Relaxed structures from a DFT study of an O vacancy near the interface of amorphous Al2O3 on amorphous InGaZn4O7

They can include metastable forms and reference structures, such as a clean host or a free molecule. Learned potentials proposed many of the starting structures, and made any amorphous part.

A periodic cell (Al104Ga22In22O309Zn88), relaxed in HSE06:
545
Lattice="11 11 0 -11 11 0 0 0 25.5228" pbc="T T T"
Al -7.335 12.41 0.01
Al 3.618 12.356 0.008
Zn 3.531 15.414 0.045
Zn 3.676 4.387 0.101
Zn 0.561 12.423 0.136
O -2.425 7.755 0.16
O 5.486 14.888 0.153
Zn 0.605 1.349 0.301
Al -0.482 15.627 0.27
O -2.326 18.849 0.261
Al -0.285 4.611 0.375
Zn 2.282 6.989 0.351
Zn -0.467 7.908 0.447
Zn -5.892 8.636 0.366
Zn 5.111 8.682 0.355
Zn 2.172 18.011 0.41
O -4.014 9.716 0.548
Ga -4.381 11.497 0.51
Ga 6.652 11.458 0.501
O 6.951 9.686 0.562
O -5.496 15.11 0.624
Zn -0.461 18.945 0.587
In -3.42 5.815 0.668
O 3.203 8.877 0.732
O -7.757 8.898 0.786
O 2.969 5.629 1.44
O -4.995 7.194 1.395
O 5.938 7.213 1.374
Zn 8.624 13.263 1.435
O 2.975 16.633 1.42
Zn -2.369 13.22 1.504
O -7.073 12.856 1.675
O 3.957 12.857 1.664
O -0.504 12.53 1.791
O -0.555 1.594 1.868
O -3.227 3.956 2.045
O 0.865 7.631 2.095
In 7.725 8.24 2.101
In -3.259 8.445 2.104
O -4.178 12.294 2.122
O 6.859 12.347 2.09
O -0.148 15.476 2.051
O 0.917 18.612 2.091
O -0.143 4.523 2.156
In 5.724 14.188 2.252
Zn 4.487 6.474 2.394
O -3.086 14.728 2.405
Zn 4.453 17.529 2.367
O -2.395 6.561 2.521
In -5.168 14.253 2.462
Zn 1.378 5.729 2.597
Zn -8.607 8.936 2.643
Zn 2.416 8.902 2.593
Zn 1.321 16.677 2.572
Zn -0.277 10.881 2.761
O -1.464 9.346 2.942
O -9.301 10.719 2.916
Zn 10.757 10.917 2.851
O -1.476 20.45 2.893
O 1.695 10.678 3.03
Ga -7.938 11.973 3.035
Ga 3.061 11.975 3.031
Zn 0.326 13.814 3.125
O -2.156 17.785 3.079
Zn 0.357 2.821 3.195
O 4.894 15.883 3.286
O 4.837 4.921 3.471
In -2.055 4.825 3.622
Zn -0.468 7.73 3.568
O -7.204 7.905 3.63
O 3.791 7.911 3.627
O -4.037 9.546 3.649
O 6.942 9.505 3.578
Zn -0.53 18.778 3.574
In -2.025 15.831 3.736
O 2.187 2.452 3.833
O -6.61 10.996 3.848
O 4.392 11.019 3.83
Zn 6.303 11.583 3.817
O 2.189 13.457 3.773
Zn -4.697 11.603 3.86
O 5.53 13.537 4.346
Zn 5.314 8.896 4.449
Zn -5.735 8.958 4.446
O -5.507 13.502 4.448
O 1.958 16.434 4.446
O 1.938 5.485 4.479
Ga 8.618 9.949 4.525
Ga -2.348 10.007 4.597
In 3.47 14.855 4.607
O -0.788 3.425 4.702
In 3.416 3.871 4.706
O -0.721 14.342 4.726
Zn -5.221 5.724 4.82
O 10.288 11.149 4.827
O -0.717 11.154 4.759
O 0.94 8.409 4.895
O 0.902 19.341 4.867
Zn 5.721 5.749 4.967
O -1.052 6.342 5.006
Zn 2.626 7.323 5.092
Zn 1.066 10.368 5.096
Zn 2.594 18.284 5.075
O -3.407 5.005 5.273
O -3.325 11.415 5.349
O 7.658 11.371 5.308
O -1.004 17.167 5.337
Zn -10.088 10.258 5.42
O -3.453 16.007 5.357
O -4.628 7.368 5.565
O 6.366 7.388 5.64
Zn -6.726 11.521 5.716
Zn 4.259 11.468 5.714
O -2.031 19.596 5.734
In 0.367 4.857 5.75
O -2.061 8.65 5.814
In 0.449 15.761 5.816
Ga -2.85 6.867 5.899
Zn 9.4 12.482 5.948
Zn -1.55 12.584 5.889
Ga -2.842 17.845 5.906
O 4.657 15.648 6.067
O -5.938 9.749 6.215
O 5.066 9.736 6.193
O -8.576 11.23 6.228
O 2.404 11.206 6.215
In -4.545 14.236 6.219
In 6.453 14.213 6.16
O -6.383 15.608 6.187
In -0.236 7.979 6.615
In -0.256 18.829 6.637
O 1.79 3.595 6.692
O 1.879 14.551 6.725
O 3.266 18.714 6.841
O 3.258 7.713 6.871
Zn -4.363 10.804 6.906
Zn 6.628 10.788 6.88
Zn 1.513 1.675 7.014
O 5.376 12.452 7.015
O -5.606 12.451 7.06
Zn 1.54 12.642 7.074
O -2.798 13.434 7.149
O 8.183 13.417 7.133
Zn -5.642 8.119 7.218
Zn 5.335 8.139 7.263
O 0.555 6.176 7.428
Zn -8.141 9.588 7.412
Zn 2.779 9.578 7.449
O 0.745 20.455 7.429
O 0.662 17.12 7.53
O -0.288 1.453 7.618
O 0.777 9.407 7.624
O -0.284 12.463 7.605
O -2.269 6.896 7.733
O -2.239 17.95 7.772
Zn 4.701 16.107 7.955
Zn 4.707 5.107 8.053
O -4.713 15.041 8.249
O 6.272 15.033 8.172
Zn 2.324 6.801 8.261
Zn 2.394 17.791 8.273
O -4.226 9.643 8.447
Zn -1.3 2.846 8.54
Ga 1.97 3.841 8.539
O -5.394 6.751 8.539
O 6.761 9.667 8.45
Zn -1.296 13.847 8.542
O 5.62 6.76 8.574
Zn -6.765 12.181 8.586
Zn 4.248 12.168 8.574
Ga 2.005 14.83 8.574
Zn 0.065 21.801 8.641
Zn 0.045 10.834 8.667
Zn -3.683 5.629 8.815
Zn -3.997 13.334 8.797
Zn 6.987 13.349 8.786
Zn -3.651 16.641 8.839
O -7.147 10.3 8.94
O 3.848 10.291 8.936
O -8.423 13.141 8.933
O 2.589 13.111 8.945
Zn -0.752 5.725 8.955
Zn -0.695 16.709 8.996
In -2.659 8.514 9.126
In 8.317 8.529 9.139
O 3.109 5.121 9.159
O 3.171 16.102 9.156
O -2.207 4.462 9.335
O -2.167 15.472 9.348
O 0.395 4.013 9.43
O 0.436 14.973 9.479
O -1.492 10.123 9.72
O 9.526 10.118 9.706
O 2.401 7.714 9.906
O -5.315 12.403 9.946
O 5.687 12.404 9.942
O 2.419 18.722 9.904
Zn -5.281 10.24 10.087
Zn 5.707 10.247 10.097
O -2.43 13.039 10.084
O 8.558 13.038 10.073
O -0.534 7.117 10.283
O -9.81 10.954 10.254
O 1.179 10.968 10.284
O -0.498 18.113 10.312
O -3.452 7.099 10.412
Zn -5.462 7.284 10.397
Zn 5.548 7.288 10.424
O -3.442 18.105 10.441
In -8.13 9.615 10.7
In 2.856 9.614 10.697
Ga -2.425 11.374 10.839
Ga 8.585 11.37 10.82
In -8.851 12.688 10.984
In 2.149 12.691 11.007
Ga -2.577 3.678 11.092
Ga 1.098 7.265 11.08
Ga -2.555 14.681 11.099
Ga 1.136 18.255 11.096
Zn 3.474 5.116 11.23
Zn 3.496 16.103 11.233
O -6.214 8.852 11.256
O 4.776 8.855 11.265
Zn 0.405 4.402 11.384
Zn -0.206 9.973 11.407
O -3.824 10.404 11.386
O 7.195 10.383 11.368
Ga -5.569 13.478 11.392
Ga 5.412 13.463 11.403
O -4.371 14.897 11.368
O 6.608 14.887 11.364
Zn 0.426 15.395 11.423
Zn -0.197 20.969 11.4
O -7.264 14.194 11.595
O 3.72 14.182 11.578
Zn -2.011 6.96 11.722
Zn -1.979 17.959 11.724
O -1.404 4.928 11.842
O -7.527 11.321 11.839
O 3.481 11.312 11.843
O -6.041 6.15 11.95
O -1.388 15.932 11.86
O 4.95 6.142 11.961
O 1.705 5.768 12.069
O 1.196 8.811 12.066
O 1.733 16.761 12.086
O 1.216 19.816 12.06
O 0.749 2.662 12.166
O -1.203 11.418 12.194
O 9.813 11.434 12.168
O 0.745 13.651 12.2
O -1.601 8.638 12.676
O -1.586 19.647 12.673
Zn -4.524 5.298 12.774
Zn -4.509 16.31 12.771
O -2.54 2.632 12.887
O -2.527 13.63 12.88
Zn 4.727 7.847 12.986
Zn -6.262 7.851 12.981
Zn -3.255 9.582 13.027
Zn 7.756 9.579 13.021
Ga -0.808 1.986 13.121
O -5.363 12.633 13.134
O 5.634 12.621 13.143
Ga -0.805 12.969 13.14
Al -6.869 11.532 13.427
Al 4.118 11.537 13.438
O -3.003 6.227 13.623
O -2.994 17.23 13.639
Zn 0.019 8.583 13.707
Zn 0.037 19.568 13.693
Zn -1.336 5.286 13.788
Zn -1.327 16.28 13.804
O 3.005 7.538 13.891
O 3.017 18.53 13.895
Al 2.002 6.077 14.011
Zn -6.706 14.277 13.958
Zn 4.286 14.269 14.047
Al 2.015 17.073 14.046
Zn 1.586 2.677 14.142
O -4.662 8.313 14.128
O 6.332 8.296 14.135
Ga -3.879 13.428 14.093
Ga 7.106 13.436 14.103
O 2.722 4.442 14.225
O 0.232 6.665 14.246
Zn 1.565 13.681 14.184
O -6.761 9.978 14.333
O -7.786 12.651 14.329
O 3.194 12.659 14.322
O -4.805 15.071 14.331
O 6.166 15.072 14.338
O 2.711 15.432 14.27
O 0.234 17.663 14.254
O 0.202 1.257 14.42
O -0.469 3.736 14.383
O 4.223 9.981 14.351
O -0.478 14.725 14.411
O 0.187 12.245 14.454
O -3.798 10.632 14.611
O 7.208 10.615 14.609
O 1.246 20.629 14.841
Al -8.135 8.927 14.94
O 1.235 9.629 14.874
Al -3.429 7.306 14.978
Al 2.851 8.921 14.955
Al -3.418 18.31 14.985
Al 5.787 9.745 15.247
Al -5.203 9.737 15.265
Al -10.636 10.996 15.538
Al 0.362 11.002 15.591
O -3.204 12.887 15.741
O -1.952 7.8 15.847
O 7.779 12.888 15.755
O 9.708 10.428 15.935
O -1.953 18.83 15.852
O 4.385 5.706 15.99
O 1.849 6.018 16.003
O -1.296 10.409 15.968
Al -2.875 11.181 15.966
Al 8.121 11.186 15.963
Al -5.108 15.742 16.042
O 4.334 16.701 16.031
O 1.829 17.029 16.029
Al -0.247 3.776 16.095
Al 2.983 4.429 16.106
Al 0.196 6.702 16.062
O -6.449 14.252 16.096
Al -0.272 14.77 16.125
Al 5.876 15.783 16.053
Al 0.187 17.706 16.074
O 1.49 3.257 16.238
O -4.197 6.381 16.241
O 4.57 14.26 16.164
Al 2.957 15.44 16.169
O 1.469 14.276 16.288
O -4.07 17.336 16.308
O -5.71 11.117 16.549
O -0.893 5.416 16.594
O -7.806 8.442 16.59
O 3.172 8.397 16.6
O 5.319 11.166 16.551
O -0.935 16.424 16.58
O -4.567 8.932 16.725
O 6.343 8.888 16.7
Al -1.257 19.979 16.944
O -3.617 4.163 16.967
Al -1.286 8.949 16.966
Al -6.243 12.745 16.972
O -3.652 15.118 17.013
O 0.315 8.179 17.079
O -10.125 11.508 17.061
O 0.88 11.557 17.096
Al 4.815 12.789 17.094
O 0.336 19.202 17.072
O -1.162 2.871 17.22
Al 3.485 6.512 17.344
O -1.174 13.845 17.25
Al 3.479 17.504 17.414
Al 1.587 1.978 17.485
Al -2.476 5.387 17.522
Al -3.074 13.489 17.517
Al 7.949 13.544 17.502
Al -2.547 16.411 17.467
Al 1.588 13.023 17.555
O 7.735 11.004 17.705
O -3.272 11.09 17.722
Al -4.599 7.481 17.797
Al 6.419 7.487 17.821
Al 1.9 8.631 17.84
Al 1.936 19.694 17.815
O 3.1 4.714 17.898
O -7.747 12.502 17.887
O 3.264 12.55 17.94
Al -4.924 10.303 18.002
Al 6.076 10.262 17.958
O 3.055 15.742 17.958
O -4.928 13.292 18.079
O 6.144 13.344 18.193
O -6 6.59 18.442
O 5.009 6.586 18.404
O -3.24 6.611 18.566
O 2.394 7.158 18.605
O 2.408 18.245 18.637
O -1.566 20.377 18.644
O -1.549 9.439 18.659
O -3.225 17.625 18.651
O 2.212 10.023 18.823
O 1.062 2.943 18.865
O -8.793 10.057 18.865
O 1.06 13.966 18.949
O -1.848 15.604 19.04
Al -0.829 3.071 19.079
O -1.854 4.575 19.078
O 6.002 8.843 19.071
O -5.09 8.876 19.069
O -2.256 12.929 19.118
O 8.772 12.904 19.054
Al -0.84 14.088 19.093
Al 8.926 11.141 19.215
Al -2.063 11.161 19.236
Al 3.305 11.339 19.224
O 5.061 11.129 19.304
Al -7.696 11.392 19.289
Al 2.417 4.168 19.385
O -5.917 11.252 19.405
Al -5.519 13.96 19.545
Al 2.476 15.218 19.513
Al 5.71 14.134 19.687
Al 5.118 5.953 20.03
Al -1.009 8.495 20.037
O -7.237 13.971 20.046
O 1.105 16.358 20.046
Al -1.054 19.421 20.014
O -4.576 4.72 20.051
O 1.108 5.252 20.08
Al -2.83 5.622 20.139
Al -5.839 5.963 20.081
O 0.72 8.4 20.104
O 3.918 14.137 20.122
O -4.802 15.541 20.066
Al -2.726 16.664 20.116
O 10.613 11.25 20.238
O -0.319 11.268 20.235
O 0.67 19.432 20.186
Al 2.018 6.935 20.312
Al 2.016 18 20.344
O -1.687 6.995 20.449
Al 1.175 10.135 20.409
Al -9.889 10.168 20.404
Al 5.023 8.68 20.527
O -3.248 10.805 20.541
O 7.723 10.904 20.514
O 3.514 5.594 20.581
Al -5.986 8.68 20.576
O 3.539 16.607 20.645
O -1.576 17.874 20.686
O -8.657 11.45 20.8
O 2.445 11.41 20.768
Al 6.078 11.382 20.822
O -0.443 2.99 20.915
O 3.309 8.347 20.938
O -7.711 8.366 20.995
Al -4.861 11.42 20.964
O -0.518 14.07 20.954
O 5.845 7.174 21.14
O 5.906 13.104 21.109
O -4.943 13.228 21.065
O -5.17 7.188 21.184
Al 0.581 4.306 21.436
Al 0.483 15.459 21.393
O -1.724 20.181 21.468
O -1.46 9.167 21.626
O 5.315 10 21.63
Al -0.236 12.449 21.639
Al -0.231 1.399 21.684
O -5.711 10.015 21.657
Al 4.305 13.638 21.834
O -3.089 16.131 21.805
Al -7.134 13.76 21.855
Al -4.454 14.856 21.875
O -2.581 5.518 22.015
O 2.068 14.847 22.029
O 2.263 3.738 22.054
O 1.846 6.65 22.115
Al -1.965 7.277 22.179
Al -2.572 10.451 22.186
Al 8.387 10.569 22.168
O 1.815 17.693 22.153
O 0.975 10.036 22.336
Al -1.857 18.591 22.272
O -10.194 10.225 22.403
Al 3.341 5.393 22.477
O -1.684 12.028 22.53
O 9.252 12.145 22.549
O -6.162 15.154 22.459
Al 3.233 16.356 22.509
Al 2.36 11.321 22.558
Al -8.683 11.363 22.609
O -7.049 12.19 22.648
Al 2.95 8.114 22.71
O 3.973 12.16 22.739
Al -8.022 8.078 22.769
O 4.678 15.087 22.819
O -0.409 16.072 22.807
O 1.076 1.71 22.946
O -4.151 11.347 22.907
O 1.096 12.621 22.886
O -0.16 4.749 22.986
Al 5.939 7.318 23.004
O -3.365 7.911 22.993
O 6.839 11.372 22.953
O 4.224 6.88 23.12
Al -5.035 7.219 23.075
O -3.314 14.187 23.112
O -6.801 6.825 23.163
O -0.549 7.468 23.244
Al -2.101 15.537 23.246
O -3.302 18.594 23.178
O -0.47 18.713 23.295
Al -2.029 4.576 23.359
Al -0.381 9.292 23.353
O -7.768 9.88 23.448
Al -5.941 10.562 23.37
Al 5.091 10.594 23.357
O 7.548 14.39 23.423
O 3.278 9.858 23.453
Al -3 12.556 23.589
Al 7.899 12.676 23.567
Al -0.318 20.462 23.596
Al 0.854 6.363 23.652
Al 1.64 14.283 23.746
Al 0.787 17.432 23.663
Al 1.67 3.326 23.84
O 8.924 9.882 23.799
O -2.056 9.924 23.868
O 5.831 8.904 23.988
Al 6.018 15.228 24.006
O 2.338 5.123 24.05
O -5.255 8.872 24.056
O 2.225 16.116 24.076
O -4.462 5.88 24.2
O 1.954 7.877 24.194
O 1.943 18.928 24.255
Al -3.3 8.866 24.545
Al 7.739 8.817 24.627
O -7.836 13.805 24.652
O 2.982 13.755 24.759
O 0.295 9.524 25.049
Al -8.825 9.627 25.046
Al 2.112 9.589 24.977
O -5.938 11.44 25.016
O 5.056 11.428 25.047
O 0.296 14.226 24.967
O -2.074 15.7 24.997
O -1.89 4.737 25.128
O 0.503 3.199 25.205
O 0.35 20.654 25.226
O -2.968 12.443 25.304
O 8.038 12.428 25.274
In -4.324 16.597 25.274
O 0.375 6.162 25.41
O 2.16 11.347 25.432
O -8.784 11.409 25.364
O 0.262 17.178 25.384
